Relaxed structures: R-3 CaSnO3(10-14) on I-42d CuInS2(110)

2 cells of CaSnO3(10-14) on 2 of CuInS2(110), with [20-2-1] along [1-10]; the film is strained by +0.9% and −4.5% in the plane and +1.7% along its normal. The learned potential PET-MAD placed the film on the substrate, for up to three pairs of terminations. DFT then relaxed up to 6 Å on each side of the interface, with the rest of the substrate held and the rest of the film rigid, and the same atoms of each slab alone.

The interface (28 Ca, 24 Cu, 24 In, 84 O, 48 S and 28 Sn atoms), relaxed in r2SCAN+rVV10:
236
Lattice="4.4591 6.3681 0 -9.0945 6.3681 0 0 0 57.6" pbc="T T F"
S 1.046 3.769 7.028
S -1.272 10.137 7.028
S -1.075 0.843 7.152
S -3.393 7.211 7.152
Cu -0.854 2.984 7.828
In -5.427 5.997 7.76
In 1.35 5.997 7.76
Cu -3.172 9.352 7.828
Cu -4.719 3.312 9.01
Cu 2.058 3.312 9.01
S -2.435 3.916 9.097
S -4.753 10.284 9.097
In -9.027 6.399 9.177
In -2.251 6.399 9.177
S -6.765 7.344 9.317
S 0.012 7.344 9.317
S -5.639 4.064 11.002
S 1.138 4.064 11.002
In -1.183 3.179 11.112
Cu -5.688 6.367 11.112
Cu 1.089 6.367 11.112
In -3.501 9.547 11.112
S -3.504 7.072 11.237
S 3.273 7.072 11.237
S -6.908 7.072 12.949
S -0.131 7.072 12.949
Cu 0 0 13.061
In -4.547 3.184 13.061
In 2.229 3.184 13.061
Cu -2.318 6.368 13.061
S -2.231 4.072 13.174
S -4.549 10.441 13.174
S -1.072 0.888 14.892
S -3.39 7.256 14.892
Cu -1.159 3.184 15.005
In -5.706 6.368 15.005
In 1.071 6.368 15.005
Cu -3.477 9.552 15.005
S 1.028 3.888 15.118
S -1.29 10.256 15.118
S -2.36 3.888 16.836
S -4.678 10.256 16.836
In 0 0 16.948
Cu -4.547 3.184 16.948
Cu 2.23 3.184 16.948
In -2.318 6.368 16.948
S -6.778 7.256 17.061
S -0.001 7.257 17.061
S -5.619 4.072 18.779
S 1.157 4.073 18.779
In -1.159 3.184 18.892
Cu -5.706 6.368 18.892
Cu 1.071 6.368 18.892
In -3.477 9.552 18.892
S -3.519 7.072 19.005
S 3.257 7.072 19.005
S -6.908 7.072 20.723
S -0.131 7.072 20.723
Cu 0 0 20.835
In -4.547 3.184 20.835
In 2.23 3.184 20.835
Cu -2.318 6.368 20.835
S -2.231 4.072 20.948
S -4.549 10.441 20.948
S -1.072 0.888 22.666
S -3.39 7.256 22.666
Cu -1.159 3.184 22.779
In -5.706 6.368 22.779
In 1.071 6.368 22.779
Cu -3.477 9.552 22.779
S 1.028 3.888 22.892
S -1.29 10.256 22.892
S -2.435 3.925 24.546
In -2.299 6.415 24.722
Cu -6.801 9.547 24.679
Cu -0.147 9.531 24.748
S -4.621 10.214 24.662
In -4.638 12.682 24.711
S -6.794 7.257 24.822
S 0.029 7.252 24.867
In -1.046 3.113 26.403
S 1.194 4.135 26.464
S -5.663 4.057 26.583
Cu -5.713 6.341 26.622
S -3.558 7.104 26.745
Cu 0.986 6.414 26.831
S 3.249 7.045 26.761
In -3.565 9.607 26.862
Cu -1.974 6.264 28.007
In -4.253 3.183 28.44
Cu -8.862 6.39 28.398
In 1.943 3.074 28.547
S -1.929 4.082 28.501
S -6.664 7.042 28.543
S -0.104 7.128 28.751
S -4.824 10.516 28.846
O -0.24 1.195 30.067
O -4.743 4.389 30.058
O 0.975 3.948 30.276
O -3.77 7.398 30.57
O -2.715 2.18 30.831
Sn -0.814 2.999 30.86
Sn -5.372 6.271 30.864
Ca 1.633 6.369 30.945
O -7.17 5.295 31.038
Ca -3.001 9.511 31.047
Ca -1.843 6.609 31.397
Ca -6.273 9.774 31.603
Sn -3.853 3.564 31.728
Sn -8.402 6.734 31.697
O -1.906 4.447 31.823
O -6.531 7.645 31.919
O 3.477 5.588 32.006
O -1.056 8.755 31.966
O -0.064 2.131 32.569
O -4.564 5.303 32.558
O 0.253 6.421 32.915
O -4.326 9.633 32.966
O -3.476 2.924 33.681
O 2.068 4.002 33.714
O -8.054 6.141 33.712
O -2.48 7.182 33.677
Sn -0.633 8.092 33.934
Sn -5.179 11.319 33.989
Ca -2.758 5.057 34.224
Ca -7.306 8.226 34.238
Ca -6.034 5.261 34.334
Ca -1.474 2.078 34.379
Sn 0.84 5.383 34.603
Sn -3.697 8.559 34.605
O 2.686 6.295 34.914
O -5.329 7.414 34.947
O -1.845 9.466 34.878
O -0.791 4.24 34.951
O 0.019 7.065 35.578
O -4.528 10.249 35.578
O 0.396 1.896 35.991
O -4.151 5.08 35.991
O 1.228 4.726 36.617
O -3.319 7.91 36.617
O -2.271 2.678 36.697
O -6.818 5.862 36.697
Sn -0.412 3.594 36.958
Sn -4.959 6.778 36.958
Ca 1.909 6.887 37.172
Ca -2.638 10.071 37.172
Ca -1.343 7.121 37.424
Ca -5.89 10.306 37.424
Sn -3.481 4.048 37.639
Sn -8.029 7.232 37.639
O -1.623 4.961 37.901
O -6.171 8.145 37.901
O 3.885 6.099 37.979
O -0.663 9.283 37.979
O 0.254 2.561 38.605
O -4.293 5.745 38.605
O 0.543 6.944 39.018
O -4.004 10.128 39.018
O -3.085 3.405 39.644
O -7.632 6.59 39.644
O 2.423 4.543 39.724
O -2.125 7.727 39.724
Sn -0.266 8.642 39.985
Sn -4.813 11.826 39.985
Ca -2.404 5.567 40.198
Ca -6.951 8.751 40.198
Ca -1.108 2.618 40.45
Ca -5.656 5.801 40.45
Sn 1.212 5.912 40.665
Sn -3.335 9.096 40.665
O 3.07 6.826 40.928
O -1.477 10.009 40.928
O -0.428 4.779 41.006
O -4.975 7.963 41.006
O 0.4 7.609 41.632
O -4.147 10.793 41.632
O 0.777 2.44 42.044
O -3.77 5.624 42.044
O 1.609 5.27 42.671
O -2.938 8.454 42.671
O -1.89 3.223 42.751
O -6.437 6.407 42.751
Sn -0.031 4.138 43.012
Sn -4.578 7.322 43.012
Ca 2.29 7.431 43.225
Ca -2.257 10.615 43.225
Ca -0.962 7.666 43.477
Ca -5.509 10.85 43.477
Sn -3.1 4.592 43.692
Sn -7.648 7.776 43.692
O -0.193 0.275 44.033
O -4.741 3.459 44.033
O -1.242 5.506 43.955
O -5.79 8.69 43.955
O 0.635 3.105 44.658
O -3.912 6.289 44.658
O 0.924 7.488 45.071
O -3.623 10.672 45.071
O -2.706 3.949 45.678
O -7.253 7.133 45.678
O 2.797 5.104 45.798
O -1.75 8.288 45.798
Sn 0.119 9.186 46.042
Sn -4.428 12.37 46.042
Ca -2.006 6.109 46.229
Ca -6.553 9.293 46.229
Ca -0.73 3.167 46.468
Ca -5.277 6.351 46.468
Sn 1.585 6.465 46.749
Sn -2.962 9.649 46.749
O -1.004 0.995 47.017
O -5.551 4.179 47.017
O -0.043 5.329 47.066
O -4.59 8.513 47.066
O 0.762 8.136 47.683
O -3.786 11.32 47.683
O 1.124 2.975 47.969
O -3.424 6.159 47.969
O -1.568 3.738 48.681
O -6.115 6.922 48.681
O 1.941 5.873 48.847
O -2.607 9.057 48.847
Sn 0.295 4.635 49.071
Sn -4.252 7.819 49.071
Ca -1.524 1.611 49.258
Ca -6.071 4.795 49.258
Ca -0.635 8.117 49.459
Ca -5.182 11.301 49.459
Sn -2.814 5.098 49.62
Sn -7.361 8.281 49.62
O 0.348 0.534 50.026
O -4.199 3.718 50.026
O -0.962 5.963 49.968
O -5.509 9.148 49.968
O 0.767 3.413 50.578
O -3.78 6.597 50.578

The strained slab of R-3 CaSnO3(10-14) alone (28 Ca, 84 O and 28 Sn atoms), relaxed in r2SCAN+rVV10:
140
Lattice="4.4591 6.3681 0 -9.0945 6.3681 0 0 0 33.6" pbc="T T F"
O 0.285 1.608 6.558
O -4.267 4.789 6.557
O 0.68 4.474 7.114
O -3.865 7.655 7.114
O -2.541 2.233 7.153
O -7.088 5.417 7.153
Sn -0.697 3.091 7.515
Sn -5.244 6.274 7.515
Ca 1.58 6.447 7.656
Ca -2.968 9.63 7.655
Ca -1.99 6.572 7.849
Ca -6.54 9.757 7.848
Sn -3.799 3.557 8.055
Sn -8.346 6.741 8.055
O 3.56 5.502 8.259
O -0.988 8.686 8.26
O -1.939 4.451 8.447
O -6.485 7.636 8.448
O -0.095 2.029 9.16
O -4.642 5.213 9.16
O 0.189 6.421 9.44
O -4.357 9.605 9.44
O -3.472 2.856 10.053
O 2.039 4.011 10.096
O -8.02 6.042 10.053
O -2.508 7.195 10.097
Sn -0.638 8.088 10.366
Sn -5.185 11.272 10.365
Ca -2.78 5.025 10.655
Ca -7.327 8.209 10.655
Ca -1.512 2.079 10.904
Ca -6.06 5.263 10.904
Sn 0.831 5.37 11.081
Sn -3.716 8.554 11.081
O 2.699 6.264 11.314
O -1.848 9.448 11.314
O -0.802 4.241 11.443
O -5.35 7.425 11.443
O 0.021 7.068 12.049
O -4.526 10.252 12.049
O 0.399 1.899 12.462
O -4.149 5.083 12.462
O 1.23 4.729 13.088
O -3.317 7.913 13.088
O -2.269 2.682 13.168
O -6.816 5.866 13.168
Sn -0.41 3.598 13.429
Sn -4.957 6.782 13.429
Ca 1.911 6.891 13.643
Ca -2.636 10.075 13.643
Ca -1.341 7.125 13.895
Ca -5.888 10.309 13.895
Sn -3.479 4.052 14.11
Sn -8.027 7.236 14.11
O -1.621 4.965 14.372
O 3.887 6.103 14.45
O -6.168 8.149 14.372
O -0.66 9.287 14.45
O 0.256 2.565 15.076
O -4.291 5.748 15.076
O 0.545 6.948 15.489
O -4.002 10.132 15.489
O -3.083 3.409 16.115
O -7.63 6.593 16.115
O 2.425 4.547 16.195
O -2.122 7.731 16.195
Sn -0.264 8.646 16.456
Sn -4.811 11.83 16.456
Ca -2.402 5.571 16.669
Ca -6.949 8.755 16.669
Ca -1.106 2.621 16.921
Ca -5.654 5.805 16.921
Sn 1.214 5.916 17.136
Sn -3.333 9.1 17.136
O 3.072 6.829 17.399
O -1.475 10.013 17.399
O -0.426 4.783 17.477
O -4.973 7.967 17.477
O 0.402 7.613 18.103
O -4.145 10.797 18.103
O 0.78 2.444 18.515
O -3.768 5.628 18.515
O 1.611 5.274 19.141
O -2.936 8.458 19.141
O -1.888 3.227 19.221
O -6.435 6.411 19.221
Sn -0.029 4.142 19.482
Sn -4.576 7.326 19.482
Ca 2.292 7.435 19.696
Ca -2.255 10.619 19.696
Ca -0.96 7.67 19.948
Ca -5.507 10.854 19.948
Sn -3.098 4.596 20.163
Sn -7.646 7.78 20.163
O -1.24 5.509 20.426
O -5.787 8.694 20.426
O -0.191 0.279 20.503
O -4.739 3.463 20.503
O 0.637 3.109 21.129
O -3.91 6.293 21.129
O 0.926 7.492 21.542
O -3.621 10.676 21.542
O -2.704 3.953 22.149
O -7.251 7.137 22.149
O 2.8 5.107 22.269
O -1.748 8.291 22.269
Sn 0.122 9.19 22.513
Sn -4.426 12.374 22.513
Ca -2.004 6.113 22.7
Ca -6.551 9.297 22.7
Ca -0.728 3.171 22.939
Ca -5.275 6.355 22.939
Sn 1.587 6.469 23.22
Sn -2.96 9.653 23.22
O -1.002 0.999 23.487
O -5.549 4.183 23.487
O -0.041 5.333 23.537
O -4.588 8.517 23.537
O 0.764 8.14 24.154
O -3.784 11.324 24.154
O 1.126 2.979 24.44
O -3.422 6.163 24.44
O -1.566 3.742 25.152
O -6.113 6.926 25.152
O 1.943 5.877 25.318
O -2.605 9.06 25.318
Sn 0.297 4.639 25.542
Sn -4.25 7.823 25.542
Ca -1.522 1.615 25.729
Ca -6.069 4.799 25.729
Ca -0.633 8.121 25.93
Ca -5.18 11.305 25.93
Sn -2.812 5.101 26.09
Sn -7.359 8.285 26.09
O -0.96 5.967 26.439
O -5.507 9.151 26.439
O 0.35 0.538 26.497
O -4.197 3.722 26.497
O 0.769 3.417 27.049
O -3.778 6.601 27.049
